Relaxed structures from a DFT study of TiCpCl3 adsorbed on Si-terminated C54-TiSi2(111) precovered with 7.3 CH3 per nm²

They can include metastable forms and reference structures, such as a clean host or a free molecule. Learned potentials proposed many of the starting structures, and made any amorphous part.

A slab (C10H30Si48Ti24), relaxed in rev-vdW-DF2 with the first 30 atoms held:
112
Lattice="11.8869 0 0 -3.2621 11.4608 0 0 0 22.5" pbc="T T F"
Si 0.07 2.651 6
Si 6.014 2.651 6
Si 2.945 6.471 6
Si 8.889 6.471 6
Si -0.123 10.292 6
Si 5.82 10.292 6
Si 3.042 1.896 6.934
Si 8.986 1.896 6.934
Si -0.026 5.716 6.934
Si 5.917 5.716 6.934
Si 2.849 9.536 6.934
Si 8.792 9.536 6.934
Ti 5.072 0.384 7.256
Ti 11.016 0.384 7.256
Ti 2.004 4.204 7.256
Ti 7.947 4.204 7.256
Ti -1.065 8.024 7.256
Ti 4.879 8.024 7.256
Ti -0.968 3.448 8.19
Ti 4.975 3.448 8.19
Ti 1.907 7.269 8.19
Ti 7.85 7.269 8.19
Ti -1.162 11.089 8.19
Ti 4.782 11.089 8.19
Si 1.062 1.936 8.512
Si 7.005 1.936 8.512
Si 3.937 5.757 8.512
Si 9.88 5.757 8.512
Si 0.868 9.577 8.512
Si 6.812 9.577 8.512
Si 3.976 1.218 9.44
Si 9.912 1.218 9.476
Si 0.91 5.024 9.465
Si 6.838 5.038 9.482
Si -2.158 8.86 9.477
Si 3.779 8.874 9.465
Si 8.888 3.439 9.743
Si 2.934 3.458 9.72
Si -0.148 7.272 9.715
Si 5.797 7.264 9.736
Si 2.717 11.112 9.759
Si 8.666 11.097 9.758
Si -0.001 2.636 10.481
Si 8.789 6.516 10.487
Si 5.718 10.367 10.539
Si 5.9 2.686 10.566
Si 2.823 6.508 10.556
Si -0.203 10.327 10.554
Ti 2.032 1.138 11.129
Ti 8 1.222 11.244
Ti -1.121 4.911 11.155
Ti 4.876 5.002 11.241
Ti 1.805 8.797 11.172
Ti 7.71 8.794 11.186
Ti 7.822 4.275 11.828
Ti 4.743 8.073 11.843
Ti 10.88 0.464 11.927
Ti 1.931 4.288 11.888
Ti -1.172 8.097 11.885
Ti 4.955 0.427 11.957
Si 3.86 2.704 12.194
Si 0.789 6.523 12.15
Si 3.651 10.337 12.424
Si -2.329 10.358 12.437
Si -0.006 2.81 12.772
Si 9.038 6.322 12.816
Si 6.592 6.478 12.784
Si 9.526 2.601 12.957
Si 6.032 10.115 13.023
Si 6.097 2.77 13.071
Si 3.076 6.432 13.074
Si 0.071 10.13 13.066
H -1.164 7.895 14.049
H 5.366 0.252 14.112
H 11.344 0.371 14.101
H 1.892 4.057 14.076
C 3.023 11.072 14.12
C -2.896 11.175 14.127
C 0.985 3.431 14.298
C -1.983 7.17 14.305
H 1.179 0.334 14.527
H 7.076 0.223 14.574
C 6.323 6.609 14.701
H 2.776 10.228 14.78
H 8.745 10.381 14.846
H 1.365 2.577 14.879
C 9.372 2.677 14.887
H 0.326 4.059 14.917
H -1.487 6.391 14.906
H 9.183 7.729 14.92
C 5.917 2.964 14.986
C 2.94 6.606 14.995
H 5.576 7.367 14.964
C 0.108 9.998 15.005
C 6.054 10.04 14.96
H 5.961 5.638 15.066
H 8.561 2.009 15.216
H 4.952 3.465 15.167
H 9.132 3.693 15.241
H 7.249 6.853 15.242
H 1.877 6.544 15.278
H 3.341 7.567 15.35
H 0.836 9.226 15.3
H 6.886 9.406 15.299
H 5.12 9.599 15.336
H 10.298 2.351 15.386
H 6.721 3.574 15.419
H -0.876 9.697 15.393
H 6.174 11.041 15.4
H 5.902 1.99 15.498
H 3.485 5.795 15.503
H 0.394 10.947 15.482

A slab (C10H30Si48Ti24), relaxed in rev-vdW-DF2 with the first 30 atoms held:
112
Lattice="11.8869 0 0 -3.2621 11.4608 0 0 0 22.5" pbc="T T F"
Si 0.07 2.651 6
Si 6.014 2.651 6
Si 2.945 6.471 6
Si 8.889 6.471 6
Si -0.123 10.292 6
Si 5.82 10.292 6
Si 3.042 1.896 6.934
Si 8.986 1.896 6.934
Si -0.026 5.716 6.934
Si 5.917 5.716 6.934
Si 2.849 9.536 6.934
Si 8.792 9.536 6.934
Ti 5.072 0.384 7.256
Ti 11.016 0.384 7.256
Ti 2.004 4.204 7.256
Ti 7.947 4.204 7.256
Ti -1.065 8.024 7.256
Ti 4.879 8.024 7.256
Ti -0.968 3.448 8.19
Ti 4.975 3.448 8.19
Ti 1.907 7.269 8.19
Ti 7.85 7.269 8.19
Ti -1.162 11.089 8.19
Ti 4.782 11.089 8.19
Si 1.062 1.936 8.512
Si 7.005 1.936 8.512
Si 3.937 5.757 8.512
Si 9.88 5.757 8.512
Si 0.868 9.577 8.512
Si 6.812 9.577 8.512
Si 0.903 5.021 9.449
Si 6.855 5.035 9.434
Si 4.009 1.199 9.472
Si 9.936 1.199 9.46
Si -2.097 8.844 9.476
Si 3.807 8.831 9.457
Si 2.921 3.447 9.721
Si 8.841 3.457 9.709
Si 5.791 7.273 9.709
Si 2.745 11.065 9.736
Si 8.652 11.065 9.701
Si -0.116 7.283 9.792
Si -0.05 2.728 10.545
Si 5.916 2.727 10.548
Si 2.787 6.436 10.454
Si 8.766 6.487 10.462
Si 5.713 10.348 10.664
Si -0.194 10.383 10.709
Ti 1.956 1.216 11.071
Ti 7.904 1.21 11.072
Ti -1.048 5.024 11.103
Ti 4.877 4.986 11.085
Ti 7.743 8.776 11.091
Ti 1.811 8.765 11.167
Ti 4.987 0.369 11.933
Ti 10.818 0.361 11.917
Ti 1.847 4.18 11.898
Ti 7.826 4.203 11.922
Ti 4.774 8.068 11.882
Ti -1.048 8.138 11.994
Si -2.29 10.405 12.028
Si 6.675 6.497 12.209
Si 3.795 10.357 12.203
Si 3.896 2.712 12.349
Si 9.888 2.761 12.333
Si 2.927 6.537 12.724
Si 9.003 6.497 12.755
Si 6.304 2.421 13.049
Si 0.513 6.215 12.959
Si 0.367 2.317 13.052
Si 6.37 9.499 13.395
H 9.585 0.75 13.556
Si 0.865 9.521 13.664
H 2.926 0.325 14.024
H 4.689 0.667 13.984
H -1.586 8.24 14.013
C 3.346 3.488 14.065
C 9.291 3.459 14.072
H 2.397 4.08 14.064
H 8.363 4.081 14.098
C 6.407 11.272 14.163
C 0.653 11.36 14.228
H 4.123 4.166 14.445
C -0.852 8.975 14.441
H 10.084 4.093 14.492
H 9.087 2.615 14.747
H -1.44 9.864 14.711
H 3.167 2.671 14.78
H 5.481 11.349 14.759
C 0.308 5.986 14.871
H 7.052 7.562 14.909
H 2.555 8.022 14.924
H 7.261 11.348 14.851
C 0.446 2.047 14.969
C 6.362 2.293 14.987
C 7.016 8.657 14.995
C 2.132 9.029 15.016
H 2.976 9.737 14.964
H 0.972 1.101 15.178
H 0.643 4.98 15.164
H -0.753 6.083 15.153
H 7.059 1.491 15.278
H 8.023 9.024 15.259
H 0.779 11.278 15.322
H 11.319 1.97 15.387
H 5.379 2.056 15.416
H 6.711 3.236 15.435
H -0.547 8.468 15.371
H 0.973 2.856 15.494
H 0.886 6.71 15.461
H 6.337 8.917 15.826
H 1.658 9.132 16.008

A slab (C10H30Si48Ti24), relaxed in rev-vdW-DF2 with the first 30 atoms held:
112
Lattice="11.8869 0 0 -3.2621 11.4608 0 0 0 22.5" pbc="T T F"
Si 0.07 2.651 6
Si 6.014 2.651 6
Si 2.945 6.471 6
Si 8.889 6.471 6
Si -0.123 10.292 6
Si 5.82 10.292 6
Si 3.042 1.896 6.934
Si 8.986 1.896 6.934
Si -0.026 5.716 6.934
Si 5.917 5.716 6.934
Si 2.849 9.536 6.934
Si 8.792 9.536 6.934
Ti 5.072 0.384 7.256
Ti 11.016 0.384 7.256
Ti 2.004 4.204 7.256
Ti 7.947 4.204 7.256
Ti -1.065 8.024 7.256
Ti 4.879 8.024 7.256
Ti -0.968 3.448 8.19
Ti 4.975 3.448 8.19
Ti 1.907 7.269 8.19
Ti 7.85 7.269 8.19
Ti -1.162 11.089 8.19
Ti 4.782 11.089 8.19
Si 1.062 1.936 8.512
Si 7.005 1.936 8.512
Si 3.937 5.757 8.512
Si 9.88 5.757 8.512
Si 0.868 9.577 8.512
Si 6.812 9.577 8.512
Si 3.974 1.221 9.477
Si 9.921 1.234 9.471
Si 0.907 5.041 9.473
Si 6.843 5.029 9.471
Si -2.179 8.849 9.479
Si 3.787 8.848 9.466
Si 8.856 3.461 9.738
Si -0.152 7.262 9.73
Si 2.717 11.093 9.711
Si 2.918 3.459 9.764
Si 5.816 7.277 9.767
Si 8.677 11.084 9.751
Si -0.026 2.716 10.538
Si 2.903 6.498 10.472
Si 8.759 6.472 10.462
Si -0.235 10.332 10.479
Si 5.681 10.343 10.549
Si 5.911 2.694 10.554
Ti 1.74 8.74 11.144
Ti 1.958 1.146 11.192
Ti 7.932 1.181 11.173
Ti -1.033 5.006 11.16
Ti 4.923 5.004 11.206
Ti 7.701 8.795 11.256
Ti 10.87 0.44 11.849
Ti -1.183 8.142 11.831
Ti 4.958 0.47 11.886
Ti 7.795 4.245 11.9
Ti 1.854 4.258 11.933
Ti 4.791 8.117 11.887
Si 3.654 10.362 12.139
Si 3.805 2.72 12.454
Si 9.761 2.713 12.451
Si 8.893 6.601 12.737
Si 0.493 6.413 12.839
Si 2.873 6.566 12.78
Si 0.008 10.184 12.807
Si -2.466 10.281 12.807
Si 6.516 6.401 12.927
Si 0.274 2.455 13.028
Si 6.221 2.505 13.066
Si 5.967 10.22 13.056
H 4.922 0.311 14.063
C 9.203 3.518 14.141
H 2.299 4.142 14.125
H 8.295 4.167 14.105
C 3.225 3.509 14.153
H 4.372 8.132 14.195
C 3.466 7.5 14.349
C 0.846 11.038 14.31
H 10.009 4.146 14.543
H 4.02 4.149 14.559
H 2.657 8.171 14.671
C -2.666 10.189 14.738
C 0.183 6.568 14.75
H 3.365 0.132 14.901
H 2.995 2.704 14.866
H 8.959 2.714 14.851
C 6.436 6.339 14.871
H 1.335 10.271 14.932
C 0.284 2.3 14.959
C 6.275 2.375 14.999
H -0.745 6.03 14.998
H 8.782 9.203 14.965
C 5.853 10.491 14.965
H 0.049 7.615 15.066
H 8.558 10.964 15.143
H 5.611 5.686 15.197
H 3.717 6.79 15.15
H 4.788 10.498 15.248
H 7.004 1.596 15.275
H 1.122 1.656 15.267
H 11.239 1.836 15.314
H 7.368 5.923 15.283
H 1.006 6.131 15.34
H 6.283 7.331 15.32
H -1.704 10.254 15.27
H 6.301 11.448 15.271
H 5.297 2.079 15.405
H 0.397 3.28 15.446
H 6.578 3.318 15.475
H 6.357 9.681 15.514

A slab (C10H30Si48Ti24), relaxed in rev-vdW-DF2 with the first 30 atoms held:
112
Lattice="11.8869 0 0 -3.2621 11.4608 0 0 0 22.5" pbc="T T F"
Si 0.07 2.651 6
Si 6.014 2.651 6
Si 2.945 6.471 6
Si 8.889 6.471 6
Si -0.123 10.292 6
Si 5.82 10.292 6
Si 3.042 1.896 6.934
Si 8.986 1.896 6.934
Si -0.026 5.716 6.934
Si 5.917 5.716 6.934
Si 2.849 9.536 6.934
Si 8.792 9.536 6.934
Ti 5.072 0.384 7.256
Ti 11.016 0.384 7.256
Ti 2.004 4.204 7.256
Ti 7.947 4.204 7.256
Ti -1.065 8.024 7.256
Ti 4.879 8.024 7.256
Ti -0.968 3.448 8.19
Ti 4.975 3.448 8.19
Ti 1.907 7.269 8.19
Ti 7.85 7.269 8.19
Ti -1.162 11.089 8.19
Ti 4.782 11.089 8.19
Si 1.062 1.936 8.512
Si 7.005 1.936 8.512
Si 3.937 5.757 8.512
Si 9.88 5.757 8.512
Si 0.868 9.577 8.512
Si 6.812 9.577 8.512
Si 3.971 1.217 9.481
Si 9.925 1.234 9.471
Si 0.907 5.039 9.47
Si 6.832 5.026 9.469
Si -2.184 8.848 9.48
Si 3.795 8.859 9.456
Si 8.851 3.456 9.732
Si -0.17 7.271 9.745
Si 2.718 11.092 9.703
Si 2.916 3.46 9.77
Si 5.819 7.285 9.766
Si 8.689 11.085 9.758
Si 8.733 6.468 10.44
Si -0.019 2.708 10.544
Si 2.919 6.545 10.475
Si -0.248 10.301 10.465
Si 5.906 2.692 10.552
Si 5.693 10.346 10.552
Ti -1.054 4.989 11.132
Ti 1.765 8.774 11.117
Ti 1.959 1.121 11.212
Ti 7.93 1.185 11.165
Ti 4.907 5.003 11.212
Ti 7.72 8.794 11.265
Ti 10.866 0.436 11.848
Ti 4.984 0.472 11.877
Ti 7.792 4.241 11.894
Ti -1.159 8.145 11.905
Ti 4.789 8.123 11.884
Ti 1.865 4.226 11.951
Si 3.669 10.368 12.128
Si 9.765 2.714 12.441
Si 3.815 2.696 12.477
Si 0.606 6.473 12.58
Si 8.865 6.58 12.697
Si 3.01 6.437 12.799
Si -0.074 10.322 12.783
Si 6.498 6.387 12.924
Si -2.504 10.278 12.877
Si 0.27 2.438 13.046
Si 6.231 2.496 13.069
Si 5.977 10.214 13.059
H 4.991 0.201 14.093
C 9.219 3.527 14.133
H 8.299 4.161 14.105
H 4.385 8.172 14.142
C 3.226 3.431 14.194
H 2.297 4.058 14.178
C -0.068 7.078 14.307
C 3.493 7.52 14.31
H -0.863 7.859 14.256
C 0.85 11.005 14.324
H 10.02 4.172 14.518
H 4.016 4.063 14.622
H 2.662 8.187 14.573
H -0.524 6.222 14.829
C -2.683 10.175 14.808
H 3.428 0.143 14.943
H 2.999 2.603 14.883
H 8.997 2.726 14.853
C 6.426 6.323 14.867
H 0.735 7.507 14.924
H 1.264 10.169 14.908
C 0.26 2.27 14.976
C 6.305 2.355 15.001
H 8.752 9.196 15.041
C 5.846 10.478 14.968
H 5.603 5.669 15.196
H 3.754 6.875 15.162
H 4.777 10.496 15.239
H 8.562 10.957 15.229
H 1.097 1.629 15.291
H 7.058 1.594 15.264
H 11.213 1.802 15.319
H 7.36 5.907 15.275
H 6.275 7.315 15.317
H -1.71 10.223 15.322
H 6.3 11.429 15.283
H 5.339 2.028 15.411
H 0.365 3.249 15.47
H 6.585 3.302 15.482
H 6.335 9.66 15.518

A slab (C15Cl3H35Si48Ti25, net moment 0.2 μB), relaxed in rev-vdW-DF2 with the first 30 atoms held:
126
Lattice="11.8869 0 0 -3.2621 11.4608 0 0 0 27.5" pbc="T T F"
Si 0.07 2.651 6
Si 6.014 2.651 6
Si 2.945 6.471 6
Si 8.889 6.471 6
Si -0.123 10.292 6
Si 5.82 10.292 6
Si 3.042 1.896 6.934
Si 8.986 1.896 6.934
Si -0.026 5.716 6.934
Si 5.917 5.716 6.934
Si 2.849 9.536 6.934
Si 8.792 9.536 6.934
Ti 5.072 0.384 7.256
Ti 11.016 0.384 7.256
Ti 2.004 4.204 7.256
Ti 7.947 4.204 7.256
Ti -1.065 8.024 7.256
Ti 4.879 8.024 7.256
Ti -0.968 3.448 8.19
Ti 4.975 3.448 8.19
Ti 1.907 7.269 8.19
Ti 7.85 7.269 8.19
Ti -1.162 11.089 8.19
Ti 4.782 11.089 8.19
Si 1.062 1.936 8.512
Si 7.005 1.936 8.512
Si 3.937 5.757 8.512
Si 9.88 5.757 8.512
Si 0.868 9.577 8.512
Si 6.812 9.577 8.512
Si 3.784 8.852 9.442
Si 3.994 1.224 9.464
Si 9.9 1.199 9.47
Si 0.883 5.034 9.465
Si 6.859 5.053 9.453
Si -2.126 8.845 9.487
Si 2.906 3.459 9.711
Si 8.875 3.458 9.748
Si 5.774 7.282 9.733
Si 2.73 11.1 9.736
Si 8.661 11.081 9.685
Si -0.122 7.298 9.821
Si -0.089 2.701 10.423
Si 2.793 6.44 10.431
Si 5.94 2.695 10.531
Si 8.829 6.541 10.544
Si 5.687 10.339 10.561
Si -0.183 10.384 10.713
Ti 1.95 1.222 11.045
Ti 4.902 4.976 11.105
Ti 7.948 1.19 11.239
Ti -1.086 4.979 11.247
Ti 1.826 8.755 11.171
Ti 7.709 8.806 11.169
Ti 10.887 0.443 11.833
Ti 7.806 4.271 11.837
Ti 1.889 4.278 11.88
Ti 4.817 8.109 11.942
Ti 4.93 0.411 11.96
Ti -1.092 8.109 12.024
Si -2.291 10.412 12.01
Si 3.718 10.368 12.172
Si 3.835 2.754 12.351
Si 6.691 6.515 12.442
Si 0.133 2.63 12.693
Si 2.91 6.564 12.676
Si 9.617 2.651 12.814
Si 6.217 2.573 13.033
Si 0.507 6.247 13.007
Si 9.086 6.315 13.039
Si 5.966 10.336 13.091
H 3.419 0.515 13.622
Si 0.864 9.446 13.67
H -1.641 8.31 13.984
C 3.149 3.423 14.068
H 2.201 4.014 14.054
C 5.891 7.082 14.14
H 5.013 7.777 14.117
H 5.158 0.271 14.161
C 0.864 11.306 14.159
C -0.895 9.043 14.398
H 3.897 4.061 14.558
H -1.457 9.966 14.599
H 2.904 2.553 14.699
C 9.523 2.813 14.744
H 5.523 6.18 14.654
H 6.649 7.59 14.75
C 0.502 5.913 14.921
H 3.016 9.474 14.931
C 6.21 2.524 14.971
C 8.973 6.241 14.969
H 2.335 7.841 15.046
C 2.079 8.907 15.045
C 5.95 10.517 15.008
H 10.475 3.204 15.134
H 8.715 3.471 15.083
H -0.043 4.97 15.085
H 9.367 1.811 15.172
H 0.544 11.372 15.21
H 6.959 1.793 15.311
H 8.095 5.646 15.26
H 1.524 5.771 15.301
H 5.104 11.165 15.288
H 5.23 2.229 15.368
H 6.475 3.507 15.39
H 9.867 5.77 15.392
H 8.871 7.245 15.409
H -0.657 8.587 15.374
H 6.887 10.972 15.36
Cl 0.756 0.855 15.522
H 0.025 6.695 15.527
H 5.825 9.546 15.51
H 1.635 9.169 16.021
H 10.429 1.946 17.373
Cl 8.784 9.372 17.38
Ti 0.906 0.022 17.625
Cl -0.124 11.241 17.855
H 0.903 3.01 18.115
C 11.072 1.573 18.166
C 0.432 2.135 18.558
H 6.753 11.188 18.843
C 10.854 0.41 18.94
C 0.977 1.321 19.584
C 0.078 0.246 19.811
H 1.936 1.464 20.071
H -3.03 10.878 20.498

A slab (C15Cl3H35Si48Ti25), relaxed in rev-vdW-DF2 with the first 30 atoms held:
126
Lattice="11.8869 0 0 -3.2621 11.4608 0 0 0 27.5" pbc="T T F"
Si 0.07 2.651 6
Si 6.014 2.651 6
Si 2.945 6.471 6
Si 8.889 6.471 6
Si -0.123 10.292 6
Si 5.82 10.292 6
Si 3.042 1.896 6.934
Si 8.986 1.896 6.934
Si -0.026 5.716 6.934
Si 5.917 5.716 6.934
Si 2.849 9.536 6.934
Si 8.792 9.536 6.934
Ti 5.072 0.384 7.256
Ti 11.016 0.384 7.256
Ti 2.004 4.204 7.256
Ti 7.947 4.204 7.256
Ti -1.065 8.024 7.256
Ti 4.879 8.024 7.256
Ti -0.968 3.448 8.19
Ti 4.975 3.448 8.19
Ti 1.907 7.269 8.19
Ti 7.85 7.269 8.19
Ti -1.162 11.089 8.19
Ti 4.782 11.089 8.19
Si 1.062 1.936 8.512
Si 7.005 1.936 8.512
Si 3.937 5.757 8.512
Si 9.88 5.757 8.512
Si 0.868 9.577 8.512
Si 6.812 9.577 8.512
Si 3.784 8.852 9.442
Si 3.994 1.224 9.464
Si 9.9 1.199 9.47
Si 0.883 5.035 9.465
Si 6.859 5.053 9.453
Si -2.126 8.845 9.488
Si 2.906 3.459 9.711
Si 8.875 3.458 9.748
Si 5.774 7.283 9.733
Si 2.73 11.1 9.736
Si 8.661 11.081 9.685
Si -0.122 7.298 9.82
Si -0.088 2.702 10.423
Si 2.793 6.44 10.431
Si 5.94 2.695 10.531
Si 8.829 6.542 10.544
Si 5.687 10.339 10.561
Si -0.182 10.384 10.713
Ti 1.95 1.222 11.045
Ti 4.902 4.977 11.105
Ti 7.949 1.19 11.24
Ti -1.086 4.98 11.248
Ti 1.826 8.755 11.172
Ti 7.709 8.806 11.17
Ti 10.887 0.445 11.832
Ti 7.806 4.272 11.837
Ti 1.89 4.278 11.88
Ti 4.818 8.11 11.942
Ti 4.931 0.412 11.959
Ti -1.092 8.11 12.023
Si -2.291 10.413 12.01
Si 3.718 10.369 12.173
Si 3.836 2.755 12.35
Si 6.691 6.515 12.443
Si 0.134 2.631 12.692
Si 2.911 6.564 12.676
Si 9.617 2.652 12.815
Si 6.219 2.574 13.034
Si 0.508 6.249 13.006
Si 9.085 6.318 13.04
Si 5.968 10.336 13.091
H 3.422 0.517 13.619
Si 0.865 9.447 13.67
H -1.64 8.312 13.985
C 3.152 3.424 14.068
H 2.203 4.014 14.055
C 5.89 7.083 14.14
H 5.011 7.777 14.117
H 5.159 0.271 14.162
C 0.865 11.306 14.158
C -0.895 9.045 14.399
H 3.9 4.064 14.557
H -1.455 9.968 14.599
H 2.91 2.554 14.7
C 9.533 2.825 14.745
H 5.523 6.181 14.655
H 6.647 7.592 14.751
C 0.506 5.918 14.92
H 3.016 9.479 14.931
C 6.213 2.524 14.972
C 8.972 6.25 14.97
H 2.339 7.844 15.046
C 2.08 8.909 15.046
C 5.956 10.517 15.007
H 10.476 3.256 15.116
H 8.708 3.46 15.086
H -0.04 4.975 15.087
H 9.418 1.825 15.19
H 0.541 11.373 15.209
H 6.967 1.798 15.312
H 8.1 5.646 15.264
H 1.529 5.774 15.299
H 5.125 11.185 15.286
H 5.235 2.223 15.37
H 6.472 3.509 15.391
H 9.872 5.791 15.397
H 8.859 7.255 15.405
H -0.656 8.589 15.375
H 6.902 10.954 15.359
Cl 0.766 0.863 15.519
H 0.031 6.701 15.527
H 5.809 9.55 15.511
H 1.635 9.17 16.022
H 10.777 2.326 17.353
Cl 8.796 9.411 17.407
Ti 0.926 0.058 17.627
Cl -0.105 11.284 17.856
C 11.279 1.797 18.159
H 1.286 2.964 18.411
H 9.917 0.067 18.537
C 0.653 2.134 18.719
C 10.824 0.612 18.784
C 11.8 0.218 19.742
C 0.968 1.163 19.706
H 1.882 1.125 20.291
H 8.501 10.783 20.356

A slab (C15Cl3H35Si48Ti25, net moment 0.1 μB), relaxed in rev-vdW-DF2 with the first 30 atoms held:
126
Lattice="11.8869 0 0 -3.2621 11.4608 0 0 0 27.5" pbc="T T F"
Si 0.07 2.651 6
Si 6.014 2.651 6
Si 2.945 6.471 6
Si 8.889 6.471 6
Si -0.123 10.292 6
Si 5.82 10.292 6
Si 3.042 1.896 6.934
Si 8.986 1.896 6.934
Si -0.026 5.716 6.934
Si 5.917 5.716 6.934
Si 2.849 9.536 6.934
Si 8.792 9.536 6.934
Ti 5.072 0.384 7.256
Ti 11.016 0.384 7.256
Ti 2.004 4.204 7.256
Ti 7.947 4.204 7.256
Ti -1.065 8.024 7.256
Ti 4.879 8.024 7.256
Ti -0.968 3.448 8.19
Ti 4.975 3.448 8.19
Ti 1.907 7.269 8.19
Ti 7.85 7.269 8.19
Ti -1.162 11.089 8.19
Ti 4.782 11.089 8.19
Si 1.062 1.936 8.512
Si 7.005 1.936 8.512
Si 3.937 5.757 8.512
Si 9.88 5.757 8.512
Si 0.868 9.577 8.512
Si 6.812 9.577 8.512
Si 9.926 1.187 9.443
Si -2.16 8.861 9.437
Si 4.025 1.194 9.484
Si 0.916 5.035 9.464
Si 6.878 5.035 9.47
Si 3.762 8.846 9.46
Si 2.908 3.43 9.687
Si 8.874 3.435 9.723
Si -0.156 7.28 9.744
Si 5.794 7.272 9.717
Si 8.663 11.093 9.693
Si 2.767 11.106 9.802
Si 5.656 10.247 10.445
Si 2.808 6.524 10.539
Si 8.807 6.542 10.548
Si -0.037 2.722 10.569
Si -0.206 10.321 10.551
Si 5.955 2.743 10.691
Ti 1.961 1.121 11.094
Ti -1.095 5.002 11.139
Ti 4.824 5.034 11.081
Ti 7.769 8.81 11.097
Ti 7.959 1.123 11.159
Ti 1.838 8.834 11.21
Ti 10.937 0.405 11.881
Ti 1.9 4.244 11.876
Ti 7.845 4.202 11.921
Ti -1.166 8.033 11.947
Ti 4.734 8.033 11.883
Ti 5.087 0.464 12.004
Si 3.854 2.719 11.975
Si 9.884 2.719 12.201
Si -2.239 10.316 12.178
Si 6.748 6.539 12.333
Si 0.805 6.499 12.42
Si 5.811 10.37 12.701
Si 0.329 2.358 12.923
Si 3.209 6.247 13.045
Si 9.132 6.271 13.049
Si 3.414 10.043 13.022
Si 0.032 10.245 13.029
Si 6.976 1.882 13.64
H 4.518 0.657 13.963
H 5.822 4.18 14.002
H 7.598 4.471 13.979
C 6.194 7.323 14.041
H 5.25 7.923 14.03
H 1.857 4.131 14.065
C 0.185 7.187 14.134
H -0.744 7.809 14.125
C 6.798 3.725 14.207
C 5.236 1.404 14.392
C 1.118 3.337 14.354
H 6.973 7.992 14.433
H 4.639 2.304 14.6
H 0.958 7.807 14.605
H -0.057 6.334 14.786
H 5.995 6.508 14.753
H 8.592 0.333 14.93
C 3.374 9.78 14.944
C -0.151 10.399 14.943
C 8.209 1.358 15.011
H 9.082 2.031 14.971
H 1.679 2.628 14.984
H 0.342 3.835 14.954
C 3.309 6.066 14.975
C 9.151 6.153 14.991
H 3.963 5.212 15.217
H 2.597 9.039 15.185
H -0.584 11.386 15.17
H 6.911 3.632 15.301
H 9.835 5.343 15.295
H 4.337 9.376 15.296
H -0.849 9.637 15.316
H 5.487 0.94 15.36
H 2.318 5.86 15.404
H 8.156 5.921 15.393
Cl 8.096 10.436 15.429
H 3.716 6.961 15.465
H 9.49 7.093 15.451
H 0.8 10.306 15.484
H 3.164 10.687 15.526
H 7.72 1.483 15.993
H 5.576 10.469 17.042
Cl 1.242 1.173 17.499
Ti 8.561 10.8 17.6
H 9.679 1.462 17.763
C 6.207 10.699 17.895
Cl -1.933 9.107 18.087
C 9.905 0.532 18.28
H 6.698 8.678 18.715
C 6.79 9.759 18.779
C 10.743 0.391 19.42
C 7.574 10.474 19.727
H 11.264 1.197 19.93
H 8.181 10.031 20.511
